Relaxed surfaces of LaIr2B2 (Fddd)

Miller indices refer to the conventional cell with roughly a = 6.1 Å, b = 9.4 Å, c = 10.7 Å. A slab's termination, or an adsorbate's site, needn't be the most stable one. Unless it was free, the lattice is the bulk crystal's, which may come from another functional.

A (111) slab (8 B, 8 Ir and 4 La atoms), relaxed in RPBE:
20
Lattice="5.6693 0 0 -1.7024 5.9334 0 0 0 23.8166" pbc="T T F"
La 4.404 1.47 7.886
B 2.886 3.856 8.337
Ir 1.498 2.399 8.561
B 1.762 0.496 9.226
Ir -1.342 4.772 9.475
Ir 1.48 4.947 9.558
B 0.046 3.252 9.856
Ir 0.272 1.347 10.794
B 2.923 5.584 10.948
La 3.122 2.486 11.352
La 0.283 4.829 12.465
B 0.482 1.731 12.869
Ir 4.835 0.033 13.022
B 3.359 4.062 13.96
Ir 1.925 2.367 14.258
Ir 4.747 2.542 14.342
B 3.345 0.885 14.591
Ir 1.907 4.915 15.256
B 0.519 3.458 15.48
La -0.999 5.844 15.931

A (111) slab with C added as an adsorbate (8 B, 1 C, 8 Ir and 4 La atoms), relaxed in RPBE with the first 11 atoms held:
21
Lattice="5.6693 0 0 -1.7024 5.9334 0 0 0 23.8166" pbc="T T F"
La 4.404 1.47 6.636
B 2.886 3.856 7.087
Ir 1.498 2.399 7.311
B 1.762 0.496 7.976
Ir -1.342 4.772 8.225
Ir 1.48 4.947 8.308
B 0.046 3.252 8.606
Ir 0.272 1.347 9.544
B 2.923 5.584 9.698
La 3.122 2.486 10.102
La 0.283 4.829 11.215
B 0.453 1.766 11.611
Ir 4.84 0.014 11.741
B 3.314 4.072 12.742
Ir 1.889 2.37 13.013
Ir 4.701 2.52 13.035
B 3.321 0.874 13.239
Ir 1.878 4.961 14.016
B 0.337 3.372 14.375
La -1.125 5.892 14.886
C 0.645 4.351 15.473

A (111) slab with C added as an adsorbate (8 B, 1 C, 8 Ir and 4 La atoms), relaxed in RPBE with the first 11 atoms held:
21
Lattice="5.6693 0 0 -1.7024 5.9334 0 0 0 23.8166" pbc="T T F"
La 4.404 1.47 6.636
B 2.886 3.856 7.087
Ir 1.498 2.399 7.311
B 1.762 0.496 7.976
Ir -1.342 4.772 8.225
Ir 1.48 4.947 8.308
B 0.046 3.252 8.606
Ir 0.272 1.347 9.544
B 2.923 5.584 9.698
La 3.122 2.486 10.102
La 0.283 4.829 11.215
B 0.439 1.752 11.588
Ir 4.807 0.026 11.721
B 3.335 4.102 12.754
Ir 1.914 2.383 12.921
Ir 4.701 2.435 13.03
B 3.309 0.824 13.204
C 4.333 4.316 14.001
Ir 1.929 4.952 14.081
B 0.138 4.044 14.227
La 0.933 0.587 14.9
